Relaxed structures: amorphous In58Sn26W16 oxide

A learned potential made each cell by melting and quenching, and DFT then relaxed it at 0 K.

A cell of the glass, with its volume free (In20O63Sn9W5), relaxed in r2SCAN+rVV10:
97
Lattice="10.8871 0 0 0 10.8871 0 0 0 10.8871" pbc="T T T"
O 9.37 1.281 0.054
Sn 2.002 1.735 0.236
O 6.627 2.641 0.898
O 1.48 3.633 0.892
O 0.635 7.15 0.953
In 9.415 7.507 0.98
O 0.775 0.213 1.222
In 4.864 6.904 1.278
O 2.962 6.019 1.564
O 4.936 10.382 1.585
O 4.464 3.693 1.733
O 6.618 8.052 1.69
O 8.735 9.492 1.663
O 2.441 8.922 1.817
O 2.898 1.635 2.012
In 9.673 0.527 2.074
W 6.721 9.952 2.081
O 7.55 0.605 2.445
W 6.176 3.386 2.575
O 6.505 5.106 2.643
O 8.994 6.428 2.625
In 2.578 3.89 2.672
Sn 1.72 7.178 2.727
Sn 2.461 10.72 2.674
O 7.911 2.968 3.21
In 7.151 6.962 3.449
O 0.983 5.374 3.538
O 5.006 7.01 3.451
O 9.997 1.75 3.849
O 0.264 8.085 3.79
O 6.192 9.59 3.779
O 5.347 2.777 4.027
O 3.761 0.103 4.171
O 1.086 10.672 4.158
O 2.836 7.654 4.449
O 2.169 2.838 4.518
O 3.469 4.985 4.479
In 9.962 6.505 4.487
W 8.828 3.013 4.836
O 8.667 4.784 4.931
O 8.216 7.523 5.091
W 4.371 6.419 5.155
O 8.387 10.317 5.245
In 0.732 1.5 5.309
In 1.413 8.947 5.338
Sn 4.825 9.798 5.348
In 3.967 1.988 5.371
In 1.506 4.769 5.493
O 5.904 5.595 5.567
O 10.49 3.28 5.828
O 5.385 8.044 5.953
O 5.51 0.607 6.055
O 7.747 2.36 6.062
O 0.041 6.145 6.386
O 3.065 9.504 6.502
O 10.629 8.82 6.649
O 10.36 0.576 6.746
In 7.174 6.953 6.743
W 9.146 10.025 6.738
O 3.426 6.405 6.809
O 2.352 1.466 6.891
O 4.526 3.008 7.19
O 1.495 4.219 7.437
In 6.194 1.618 7.684
O 8.144 8.69 7.663
In 10.184 4.5 7.758
O 8.363 5.665 7.923
In 2.733 10.696 8.154
O 8.406 0.165 8.284
Sn 2.813 3.069 8.255
In 0.135 7.481 8.289
O 5.851 6.594 8.368
O 4.872 10.817 8.604
O 9.349 2.853 8.685
Sn 3.886 6.802 8.759
In 10.412 1.088 8.894
O 0.834 10.336 8.905
O 6.57 2.935 9.211
O 2.091 7.735 9.156
O 1.203 2.253 9.374
O 10.877 5.713 9.352
O 3.285 4.975 9.503
Sn 7.314 5.824 9.638
In 8.248 9.418 9.726
O 3.669 2.25 9.94
O 10.207 8.626 10.032
Sn 8.222 2.803 10.391
O 7.918 7.493 10.407
O 4.459 8.091 10.368
Sn 4.804 10.096 10.458
O 2.863 10.673 10.495
In 4.986 3.654 10.558
In 1.492 5.463 10.743
O 8.454 4.691 10.811
O 5.695 5.547 10.814
In 1.273 9.191 10.761
O 6.766 10.277 10.847

A cell of the glass, with its volume free (In20O63Sn9W5), relaxed in r2SCAN+rVV10:
97
Lattice="10.8558 0 0 0 10.8558 0 0 0 10.8558" pbc="T T T"
O 4.353 1.77 0.118
O 3.33 8.589 0.193
O 4.495 4.768 0.54
O 8.944 1.088 0.61
Sn 6.395 5.581 0.713
Sn 7.271 10.796 0.745
O 5.449 7.317 0.884
O 0.453 9.409 1.026
O 2.111 3.397 1.188
In 10.171 5.765 1.191
O 8.205 6.561 1.252
O 1.363 6.293 1.378
O 5.252 10.242 1.409
O 2.916 0.458 1.943
O 0.348 1.137 1.859
O 6.694 1.66 1.857
Sn 4.73 1.333 2.082
O 9.788 3.934 2.305
In 3.436 4.622 2.299
Sn 4.425 8.314 2.27
Sn 0.664 2.974 2.467
O 6.494 4.716 2.508
O 8.009 9.844 2.478
Sn 1.296 10.351 2.544
In 7.937 3.051 2.781
In 8.174 7.807 2.93
O 2.56 8.834 3.044
O 3.769 6.487 3.108
O 4.226 2.877 3.289
In 1.611 6.91 3.342
O 10.239 7.186 3.388
O 6.015 8.305 3.503
O 1.645 4.458 3.624
O 8.774 1.258 3.7
O 5.205 0.742 4.079
In 6.829 10.215 4.227
O 0.413 10.382 4.318
O 0.315 2.268 4.473
In 6.178 5.324 4.469
O 7.577 3.811 4.672
W 9.902 0.957 5.049
O 7.865 6.965 4.969
W 4.458 2.183 5.222
O 10.315 4.764 5.323
O 1.539 7.012 5.426
O 2.706 2.347 5.515
In 10.084 6.783 5.518
O 8.691 10.242 5.454
O 5.124 3.745 5.604
Sn 1.296 3.927 5.562
O 5.039 6.484 5.735
O 3.354 8.517 5.783
In 1.375 9.366 5.928
O 6.192 9.486 6.081
O 9.086 1.933 6.277
In 8.681 3.97 6.349
O 2.774 5.073 6.348
Sn 6.595 7.572 6.55
O 5.027 1.168 6.625
W 3.245 6.825 6.61
O 10.572 8.37 6.685
O 10.781 0.187 6.762
O 2.539 10.75 6.875
In 4.399 9.908 7.041
O 7.16 5.562 7.09
O 0.687 3.185 7.311
Sn 9.303 9.732 7.361
O 10.487 5.633 7.849
O 4.965 7.777 7.842
O 8.044 8.199 7.78
In 1.471 1.28 8.03
O 6.423 3.004 7.994
O 2.454 7.214 8.122
O 8.776 3.836 8.369
O 3.282 2.27 8.63
W 6.508 4.688 8.611
O 4.789 4.982 8.706
In 5.235 1.493 8.886
W 10.841 4.243 8.882
O 4.668 10.261 9.112
O 9.588 9.836 9.301
O 10.704 2.137 9.376
O 1.608 4.691 9.498
O 6.901 6.411 9.667
O 1.576 10.757 9.659
O 7.002 0.98 9.788
In 8.613 7.862 9.85
In 8.512 2.448 9.914
In 5.298 8.282 9.87
In 3.262 3.607 10.198
O 10.416 7.091 10.344
O 6.983 3.987 10.395
O 9.932 4.325 10.509
O 7.139 9.095 10.549
In 10.67 0.277 10.674
In 3.313 10.727 10.717
In 1.407 7.849 10.753

A cell of the glass, with its volume free (In20O63Sn9W5), relaxed in r2SCAN+rVV10:
97
Lattice="11.0314 0 0 0 11.0314 0 0 0 11.0314" pbc="T T T"
O 8.329 0.994 0.06
O 2.702 9.716 0.118
In 0.664 0.566 0.163
O 2.556 6.715 0.206
Sn 6.575 8.399 0.168
O 9.631 4.825 0.311
O 4.732 4.51 0.361
In 0.482 5.657 0.362
O 7.263 3.68 0.729
O 7.265 6.654 0.836
O 10.739 9.871 0.871
O 5.198 0.989 0.966
W 3.114 8.213 1.015
O 4.86 8.108 1.285
O 1.16 3.859 1.369
In 5.444 2.981 1.566
In 8.87 10.878 1.615
O 10.657 1.548 1.84
O 7.099 9.511 1.895
In 8.271 5.182 1.967
O 0.417 6.601 2.22
O 2.384 8.401 2.603
W 0.397 2.986 2.698
In 5.856 0.134 2.816
In 0.271 8.66 2.81
O 9.889 4.034 2.911
O 2.098 2.094 3.01
O 8.987 6.914 3.005
O 8.103 1.029 3.203
O 9.483 9.655 3.304
O 3.752 10.939 3.439
O 5.499 2.118 3.454
O 7.097 4.352 3.611
Sn 7.783 8.461 3.622
O 1.009 10.619 3.559
Sn 10.591 5.905 3.93
O 6.395 7.159 4.039
W 2.339 0.624 4.177
O 0.885 4.309 4.212
O 6.559 9.972 4.405
In 9.674 0.278 4.604
O 0.07 1.863 4.571
In 7.2 2.452 4.631
O 0.149 7.663 4.722
Sn 6.991 5.658 5.139
O 9.157 5.6 5.315
O 2.723 2.312 5.519
O 8.292 8.83 5.66
O 8.296 1.12 5.916
Sn 0.864 3.159 5.947
O 2.465 10.858 5.858
O 5.077 5.68 5.984
O 5.449 0.084 6.335
O 5.302 2.711 6.411
O 7.559 3.854 6.354
In 3.767 4.165 6.385
W 6.669 9.825 6.369
In 10.19 8.256 6.474
O 10.534 10.507 6.503
O 1.819 4.825 6.598
O 5.577 8.496 6.869
O 10.27 3.447 7.134
O 7.412 6.401 7.064
In 3.958 1.263 7.217
Sn 9.027 5.065 7.317
O 1.161 8.462 7.437
In 9.706 1.352 7.524
O 0.864 1.528 7.462
Sn 1.341 10.442 7.519
O 10.468 6.383 7.576
Sn 5.485 6.678 7.756
In 1.473 6.437 7.944
O 7.569 10.266 7.864
Sn 6.548 3.065 7.979
O 3.24 3.16 8.299
O 3.538 6.42 8.354
O 9.44 8.592 8.445
O 3.035 10.947 8.496
O 8.077 1.897 8.657
O 5.504 4.68 8.655
O 5.442 1.561 9.001
O 8.088 4.402 9.036
In 1.389 2.764 9.173
O 0.178 10.375 9.364
In 7.054 0.289 9.639
O 1.406 4.884 9.606
O 6.061 7.176 9.615
In 3.555 4.816 9.768
O 10.658 2 9.908
W 10.132 8.962 9.996
O 5.675 9.919 10.249
In 4.008 0.326 10.387
In 6.62 5.273 10.446
O 0.01 7.495 10.369
In 8.947 2.986 10.567
O 2.342 1.603 10.723
O 8.477 9.198 10.77
